Relaxed structures: BiClTe on MgAl2Se4

In the stack, the two sheets are strained by up to about 3% to share a cell.

The stack (Al8Bi3Cl3Mg4Se16Te3), relaxed in r2SCAN+rVV10:
37
Lattice="7.5514 0 0 -3.7757 6.5397 0 0 0 30.6189" pbc="T T F"
Se 0 0 6.958
Se 3.776 0 6.958
Se -1.888 3.27 6.958
Se 1.888 3.27 6.958
Al 0 2.18 8.051
Al 3.776 2.18 8.051
Al -1.888 5.45 8.051
Al 1.888 5.45 8.051
Se 0 2.18 10.326
Se 3.776 2.18 10.326
Se -1.888 5.45 10.325
Se 1.888 5.45 10.325
Mg 0 0 11.78
Mg 3.776 0 11.78
Mg -1.888 3.27 11.78
Mg 1.888 3.27 11.78
Se 1.887 1.09 13.246
Se 5.663 1.088 13.247
Se -0.001 4.36 13.244
Se 3.778 4.361 13.245
Al 1.885 1.091 15.52
Al 5.663 1.083 15.522
Al -0.003 4.362 15.517
Al 3.782 4.364 15.518
Se 0.003 0.001 16.629
Se 3.767 -0.001 16.62
Se 1.891 3.28 16.601
Se 5.666 3.26 16.612
Te 5.356 0.171 20.286
Te 1.562 2.333 20.298
Te -2.213 4.545 20.29
Bi 0.309 0.169 22.011
Bi 4.088 2.35 22.006
Bi 0.31 4.531 22.006
Cl 2.839 0.169 23.558
Cl -0.954 2.362 23.56
Cl 2.819 4.517 23.56
